Relaxed structures from a DFT study of a free-standing (101) film of 8 cation layers cut from monoclinic (P21/c) Hf0.5Zr0.5O2; Hf and Zr in alternate planes, bare

They can include metastable forms, forms that only their symmetry keeps from distorting, and reference structures, such as a clean host or a free molecule. Many lattices were held, and may come from another functional. Learned potentials proposed many of the starting structures, and made any amorphous part.

A film (8 Hf, 32 O and 8 Zr atoms), relaxed in r2SCAN+rVV10:
48
Lattice="5.2088 0 0 0 7.9019 0 0 0 26.6" pbc="T T F"
O 1.47 1.482 6.981
O 4.043 6.489 7.183
O 3.718 3.227 7.36
Hf 0.317 0.038 7.599
Zr 4.98 4.728 7.621
O 1.38 6.233 7.662
Zr 2.498 2.264 8.583
O 3.967 0.611 8.796
O 1.043 3.653 8.813
Hf 2.829 6.672 9.11
O 1.324 0.373 9.341
O 4.224 5.19 9.397
O 3.846 2.655 10.471
O 1.654 5.66 10.473
Zr 4.984 0.886 10.839
Hf 0.256 4.196 10.792
O 3.547 7.312 10.995
O 1.273 2.44 11.106
O 3.967 4.659 12.198
O 0.909 7.704 12.199
Zr 2.385 6.327 12.387
Hf 2.811 2.869 12.467
O 4.239 1.457 12.736
O 1.293 4.501 12.706
O 1.633 1.86 13.861
O 3.898 6.716 13.891
Hf 0.208 0.446 14.13
Zr 4.989 4.89 14.21
O 3.514 3.513 14.399
O 1.364 6.558 14.399
O 3.876 0.876 15.487
O 0.942 3.903 15.602
Zr 2.382 2.43 15.759
Hf 2.862 7.022 15.804
O 1.243 0.661 16.126
O 4.263 5.558 16.124
O 1.625 6.026 17.202
O 3.931 2.944 17.258
Hf 0.228 4.545 17.487
O 1.366 2.703 17.803
O 3.654 7.563 17.783
Zr 5.105 1.052 18.018
O 3.989 4.982 18.935
Hf 2.924 3.277 19
Zr 2.383 6.489 18.977
O 1.12 0.087 19.235
O 1.445 4.73 19.417
O 4.077 1.832 19.619

A film (8 Hf, 32 O and 8 Zr atoms), relaxed in r2SCAN+rVV10:
48
Lattice="5.2088 0 0 0 7.9019 0 0 0 26.7" pbc="T T F"
O 1.031 3.475 7.008
O 3.762 0.588 7.225
O 4.018 5.239 7.413
Zr 2.276 2.095 7.596
O 1.236 0.36 7.716
Hf 2.798 6.76 7.708
Hf 0.049 4.286 8.614
O 3.826 2.644 8.847
O 1.493 5.673 8.842
Zr 4.972 0.801 9.153
O 1.272 2.446 9.383
O 3.576 7.195 9.446
O 3.991 4.647 10.485
O 0.926 7.683 10.545
Hf 2.815 2.901 10.871
Zr 2.343 6.221 10.859
O 4.231 1.423 11.057
O 1.375 4.457 11.195
O 1.653 1.843 12.222
O 3.855 6.681 12.269
Hf 0.214 0.445 12.436
Zr 5.003 4.875 12.527
O 3.563 3.468 12.754
O 1.315 6.55 12.785
O 3.919 0.808 13.916
O 0.957 3.887 13.949
Zr 2.399 2.481 14.174
Hf 2.818 6.913 14.266
O 1.25 0.678 14.433
O 4.259 5.516 14.479
O 3.977 2.903 15.509
O 1.626 5.938 15.645
Zr 4.947 1.14 15.843
Hf 0.212 4.459 15.831
O 1.385 2.711 16.218
O 3.531 7.578 16.157
O 0.97 0.164 17.255
O 3.876 4.914 17.317
Zr 2.367 6.56 17.549
O 4.098 1.689 17.86
O 1.221 4.717 17.853
Hf 2.652 3.074 18.086
Hf 0.194 0.601 18.994
O 3.84 7.002 18.988
Zr 4.879 5.266 19.104
O 1.414 2.122 19.29
O 1.158 6.771 19.475
O 3.634 3.885 19.692
